Relaxed structures: Cmc21 BaZnF4(010) on I-42d ZnSnAs2(110)

2 cells of BaZnF4(010) on 1 of ZnSnAs2(110), with [101] along [1-11]; the film is strained by +1.6% and −1.8% in the plane and +0.4% along its normal. The learned potential PET-MAD placed the film on the substrate, for up to three pairs of terminations. DFT then relaxed up to 6 Å on each side of the interface, with the rest of the substrate held and the rest of the film rigid, and the same atoms of each slab alone.

The interface (22 As, 12 Ba, 48 F, 11 Sn and 23 Zn atoms), relaxed in r2SCAN+rVV10:
116
Lattice="7.1687 0 0 -2.3937 6.7572 0 0 0 56" pbc="T T F"
As 2.604 0.789 6.539
As 4.857 4.075 6.594
Sn -2.019 6.585 7.222
Zn 2.673 3.09 7.257
Zn 3.506 0.043 8.72
Sn -1.184 3.351 8.846
As 1.245 4.325 8.774
As 5.871 0.737 8.979
As 2.344 0.762 10.808
Sn 2.394 3.385 10.93
Zn -2.385 6.745 10.949
As 4.849 4.293 11.036
As 6.03 0.924 12.896
Sn 3.584 0 12.993
Zn -1.197 3.379 12.993
As 1.136 4.144 13.091
As 4.72 4.144 14.965
Sn 0 0 15.062
Zn 2.388 3.379 15.062
As 2.445 0.924 15.159
As 1.248 4.303 17.033
Zn 3.584 0 17.131
Sn -1.197 3.379 17.131
As 5.917 0.765 17.228
As 2.333 0.765 19.102
Zn 0 0 19.199
Sn 2.388 3.379 19.199
As 4.833 4.303 19.296
As 6.03 0.924 21.17
Sn 3.584 0 21.267
Zn -1.197 3.379 21.267
As 1.136 4.144 21.365
As 4.724 4.139 23.216
Zn 2.392 3.377 23.335
Sn 4.764 6.751 23.339
As 2.44 0.916 23.439
As 1.267 4.341 25.32
Sn -1.16 3.368 25.359
Zn 3.498 0.051 25.482
As 5.875 0.76 25.495
Sn 2.637 3.137 27.182
Zn -2.169 6.65 27.177
As 2.461 0.653 27.604
As 4.944 4.23 27.558
F 1.904 3.81 29.22
F 6.563 0.303 29.308
F 4.235 2.146 30.065
F -0.582 5.375 30.082
Ba -0.521 2.854 30.179
Ba 1.736 6.381 30.353
Zn -1.978 6.402 30.914
Zn 2.832 3.084 30.963
F 1.609 1.394 31.073
F 3.866 4.834 31.218
F 1.29 4.073 31.849
F 6.132 0.775 31.89
F 3.617 2.457 32.696
F -1.143 5.885 32.678
F -0.86 3.129 33.325
F 1.558 6.472 33.294
Zn 5.181 1.402 33.523
Zn 0.382 4.761 33.512
Ba 4.144 4.653 34.335
Ba 1.764 1.261 34.357
F 6.447 0.495 34.709
F 1.666 3.874 34.709
F 4.194 2.071 35.124
F -0.587 5.449 35.124
F 0.61 2.067 36.564
F 2.998 5.445 36.564
F 2.864 0.496 36.981
F 5.251 3.875 36.981
Ba 5.341 1.267 37.345
Ba 0.56 4.646 37.345
Zn 1.581 1.382 38.17
Zn 3.968 4.761 38.17
F 2.722 3.111 38.352
F -2.059 6.49 38.352
F 0.041 2.473 39.031
F 2.428 5.852 39.031
F 2.433 0.78 39.848
F 4.821 4.158 39.848
F 5.117 1.421 40.532
F 0.335 4.8 40.532
Zn -0.808 3.074 40.712
Zn 1.58 6.453 40.712
Ba 2.95 2.957 41.533
Ba -1.831 6.336 41.533
F 0.472 2.184 41.901
F 2.86 5.563 41.901
F 3.001 0.381 42.317
F 5.388 3.76 42.317
F 6.585 0.377 43.756
F 1.804 3.756 43.756
F 4.057 2.185 44.174
F -0.724 5.564 44.174
Ba -0.634 2.956 44.538
Ba 1.754 6.335 44.538
Zn 2.775 3.08 45.349
Zn -2.006 6.459 45.349
F 1.535 1.425 45.569
F 3.922 4.804 45.569
F 6.055 0.764 46.267
F 1.274 4.142 46.267
F 3.738 2.401 46.93
F -1.043 5.78 46.93
F -0.788 3.067 47.761
F 1.6 6.445 47.761
Zn 5.24 1.34 48.027
Zn 0.459 4.718 48.027
Ba 1.822 1.221 48.517
Ba 4.21 4.6 48.517
F 6.592 0.384 49.034
F 1.811 3.763 49.034
F 4.154 2.106 49.459
F -0.627 5.485 49.459

The strained slab of Cmc21 BaZnF4(010) alone (12 Ba, 48 F and 12 Zn atoms), relaxed in r2SCAN+rVV10:
72
Lattice="7.1687 0 0 -2.3937 6.7572 0 0 0 33.6" pbc="T T F"
F 6.544 0.415 6.782
F 1.763 3.793 6.782
F 4.205 2.068 7.197
F -0.576 5.447 7.197
Ba -0.568 2.908 7.728
Ba 1.82 6.286 7.728
Zn 2.853 3.023 8.204
Zn -1.928 6.402 8.204
F 1.608 1.37 8.478
F 3.995 4.749 8.478
F 6.14 0.701 9.317
F 1.359 4.08 9.317
F 3.678 2.441 9.96
F -1.103 5.819 9.96
F -0.848 3.106 10.664
F 1.54 6.484 10.664
Zn 5.172 1.383 10.898
Zn 0.391 4.762 10.898
Ba 1.754 1.266 11.664
Ba 4.142 4.645 11.664
F 6.455 0.485 12.068
F 1.673 3.863 12.068
F 4.202 2.06 12.484
F -0.579 5.439 12.484
F 0.618 2.056 13.924
F 3.005 5.435 13.924
F 2.871 0.486 14.341
F 5.259 3.864 14.341
Ba 5.349 1.257 14.705
Ba 0.567 4.635 14.705
Zn 1.588 1.372 15.53
Zn 3.975 4.751 15.53
F 2.73 3.101 15.712
F -2.051 6.48 15.712
F 0.048 2.463 16.391
F 2.436 5.842 16.391
F 2.44 0.769 17.208
F 4.828 4.148 17.208
F 5.124 1.411 17.892
F 0.343 4.79 17.892
Zn -0.8 3.064 18.072
Zn 1.587 6.442 18.072
Ba 2.958 2.947 18.893
Ba -1.823 6.325 18.893
F 0.48 2.174 19.261
F 2.867 5.553 19.261
F 3.008 0.371 19.677
F 5.396 3.75 19.677
F 6.593 0.367 21.116
F 1.812 3.746 21.116
F 4.065 2.175 21.534
F -0.716 5.554 21.534
Ba -0.626 2.946 21.898
Ba 1.761 6.325 21.898
Zn 2.782 3.07 22.709
Zn -1.999 6.449 22.709
F 1.542 1.415 22.929
F 3.93 4.794 22.929
F 6.063 0.753 23.627
F 1.281 4.132 23.627
F 3.746 2.391 24.29
F -1.036 5.77 24.29
F -0.78 3.056 25.121
F 1.607 6.435 25.121
Zn 5.247 1.33 25.387
Zn 0.466 4.708 25.387
Ba 1.83 1.211 25.877
Ba 4.217 4.59 25.877
F 6.6 0.374 26.394
F 1.819 3.752 26.394
F 4.162 2.096 26.819
F -0.619 5.474 26.819
